Relaxed point defects in Zn2Al2S5 (C2)

Each is one defect in a periodic cell, named by the atoms that it adds and removes. Nearby atoms may have rearranged, and its site needn't be the most stable one. Unless it was free, the lattice is the bulk crystal's, which may come from another functional.

One Zn vacancy (Al16S40Zn15, net moment 2 μB), relaxed in r2SCAN:
71
Lattice="10.6486 0 0.0315 -15.9969 0 10.6627 -18.623 -13.0075 -5.4102" pbc="T T T"
S -17.295 -11.704 -4.122
S -11.905 -11.663 -4.073
Zn -7.932 -10.337 -2.762
Zn -13.305 -10.327 -2.729
S -14.69 -11.67 -1.366
S -20.013 -11.648 -1.395
S -9.265 -6.54 -1.401
S -3.966 -6.508 -1.376
S -1.34 -3.891 -1.381
S 3.941 -3.838 -1.379
S -11.947 -9.013 -1.34
S -6.607 -9.019 -1.327
Al -15.973 -10.329 -0.047
Al -10.649 -10.318 -0.032
Al -13.329 -7.759 -0.038
Al -7.968 -7.759 -0.025
Zn -10.649 -5.219 -0.032
Zn -5.324 -5.14 -0.016
Zn 5.324 -0.07 0.016
S -19.999 -9.013 1.246
S -17.256 -11.67 1.271
S -22.581 -11.648 1.269
S -14.69 -9.019 1.264
S -12.032 -6.54 1.338
S -6.683 -6.508 1.344
S -9.309 -3.891 1.349
S -1.28 -1.37 1.317
S 3.997 -1.385 1.332
S -3.941 -3.838 1.379
Zn -18.641 -10.327 2.634
Al -13.319 -5.201 2.647
Zn 2.62 -0.078 2.613
Zn -24.014 -10.337 2.667
Al -7.986 -5.185 2.655
Al -5.334 -2.565 2.669
Al -0.019 -2.647 2.7
Zn -2.661 -0.134 2.678
S -14.616 -6.544 3.935
S -25.299 -11.704 3.996
S -20.041 -11.663 3.979
S -22.587 -9.011 3.982
S -17.27 -9.026 4
S -9.276 -6.535 3.953
S -12.022 -3.903 3.965
S -6.682 -3.871 3.954
S -4.003 -1.386 4.034
S 1.278 -1.356 3.985
Al -26.581 -10.361 5.235
Al -21.362 -10.361 5.333
Al -18.647 -7.777 5.3
Al -13.323 -7.774 5.316
Zn -15.999 -5.212 5.296
Zn -10.647 -5.212 5.335
Zn -5.33 -0.059 5.339
Zn -0.019 -0.059 5.355
S -25.356 -9.011 6.586
S -20.024 -9.026 6.6
S -11.994 -1.386 6.629
S -22.678 -6.544 6.664
S -17.369 -6.535 6.679
S -14.624 -3.903 6.666
S -9.315 -3.871 6.709
S -6.626 -1.356 6.709
Al -18.659 -5.185 7.976
Al -13.326 -5.201 7.984
Al -15.978 -2.647 7.963
Al -10.663 -2.565 7.994
Zn -2.687 -0.134 8.016
Zn -7.968 -0.078 8.081
S -14.717 -1.37 9.345
S -9.346 -1.385 9.362
